Relaxed crystal structures

TaVNi (Cmcm), relaxed in r2SCAN:
{"group": "Cmcm", "cell": {"a": 4.931, "b": 8.495, "c": 7.954}, "sites": [["Ta", "8f", 0, 0.3307, 0.0643], ["V", "4a", 0, 0, 0], ["V", "4c", 0, 0.8173, 0.25], ["Ni", "8g", 0.2536, 0.078, 0.25]]}

TaReBe (Cmcm), relaxed in r2SCAN:
{"group": "Cmcm", "cell": {"a": 5.021, "b": 8.376, "c": 7.93}, "sites": [["Ta", "8f", 0, 0.3314, 0.0622], ["Be", "4a", 0, 0, 0], ["Be", "4c", 0, 0.8364, 0.25], ["Re", "8g", 0.2498, 0.0864, 0.25]]}

TaNbIr (Cmmm), relaxed in r2SCAN:
{"group": "Cmmm", "cell": {"a": 14.071, "b": 14.086, "c": 5.033}, "sites": [["Ir", "2a", 0, 0, 0], ["Ir", "2c", 0.5, 0, 0.5], ["Ir", "8p", 0.4039, 0.3345, 0], ["Ir", "8q", 0.1653, 0.4042, 0.5], ["Ta", "4g", 0.3956, 0, 0], ["Nb", "4j", 0, 0.1047, 0.5], ["Ta", "8p", 0.2959, 0.1672, 0], ["Ta", "8q", 0.3331, 0.2959, 0.5], ["Nb", "8o", 0.1789, 0, 0.2525], ["Nb", "8n", 0, 0.3217, 0.2469]]}

TaNbIr (Cmmm), relaxed in r2SCAN:
{"group": "Cmmm", "cell": {"a": 13.994, "b": 13.974, "c": 5.111}, "sites": [["Ir", "2a", 0, 0, 0], ["Ir", "2c", 0.5, 0, 0.5], ["Ir", "8p", 0.4044, 0.3337, 0], ["Ir", "8q", 0.1663, 0.4042, 0.5], ["Nb", "4g", 0.3929, 0, 0], ["Ta", "4j", 0, 0.1065, 0.5], ["Nb", "8p", 0.2954, 0.1674, 0], ["Nb", "8q", 0.3321, 0.2953, 0.5], ["Ta", "8o", 0.1775, 0, 0.2516], ["Ta", "8n", 0, 0.3219, 0.2491]]}

TaNbSi (Fmmm), relaxed in r2SCAN:
{"group": "Fmmm", "cell": {"a": 8.745, "b": 8.736, "c": 5.074}, "sites": [["Ta", "8g", 0.1637, 0, 0], ["Nb", "8h", 0, 0.3363, 0], ["Si", "8f", 0.25, 0.25, 0.25]]}

TaWSi (Fmmm), relaxed in r2SCAN:
{"group": "Fmmm", "cell": {"a": 8.486, "b": 8.585, "c": 4.995}, "sites": [["Ta", "8g", 0.1625, 0, 0], ["W", "8h", 0, 0.3395, 0], ["Si", "8f", 0.25, 0.25, 0.25]]}

TaNbSi (P-62m), relaxed in r2SCAN:
{"group": "P-62m", "cell": {"a": 7.045, "c": 3.419}, "sites": [["Nb", "3f", 0.4052, 0, 0], ["Ta", "3g", 0.7387, 0, 0.5], ["Si", "1a", 0, 0, 0], ["Si", "2d", "1/3", "2/3", 0.5]]}

TaWGe (P-62m), relaxed in r2SCAN:
{"group": "P-62m", "cell": {"a": 7.053, "c": 3.327}, "sites": [["Ta", "3f", 0.3984, 0, 0], ["W", "3g", 0.7372, 0, 0.5], ["Ge", "1a", 0, 0, 0], ["Ge", "2d", "1/3", "2/3", 0.5]]}

TaNbIr (I4mm), relaxed in r2SCAN:
{"group": "I4mm", "cell": {"a": 3.274, "c": 9.399}, "sites": [["Ir", "2a", 0, 0, 0], ["Ta", "2a", 0, 0, 0.3387], ["Nb", "2a", 0, 0, 0.6657]]}

TaNbIr (Cmm2), relaxed in r2SCAN:
{"group": "Cmm2", "cell": {"a": 14.043, "b": 14.06, "c": 5.055}, "sites": [["Ir", "2a", 0, 0, 0], ["Ir", "2b", 0, 0.5, 0.4983], ["Ir", "8f", 0.4038, 0.3347, -0.003], ["Ir", "8f", 0.166, 0.404, 0.495], ["Nb", "4d", 0.3946, 0, -0.0044], ["Nb", "4e", 0, 0.1049, 0.4965], ["Ta", "8f", 0.2958, 0.1669, -0.0039], ["Ta", "8f", 0.3331, 0.2961, 0.4962], ["Ta", "4d", 0.1786, 0, 0.2481], ["Nb", "4d", 0.1784, 0, 0.7445], ["Nb", "4e", 0, 0.3215, 0.2441], ["Nb", "4e", 0, 0.3213, 0.7488]]}

TaNbSi (P4/mbm), relaxed in r2SCAN:
{"group": "P4/mbm", "cell": {"a": 6.179, "c": 5.079}, "sites": [["Ta", "4g", 0.1641, 0.6641, 0], ["Nb", "4h", 0.3366, 0.8366, 0.5], ["Si", "4e", 0, 0, 0.25]]}

TaNbSi (Pnma), relaxed in r2SCAN:
{"group": "Pnma", "cell": {"a": 6.722, "b": 3.509, "c": 8.342}, "sites": [["Nb", "4c", 0.0402, 0.25, 0.6717], ["Ta", "4c", 0.1402, 0.25, 0.0629], ["Si", "4c", 0.7515, 0.25, 0.1408]]}
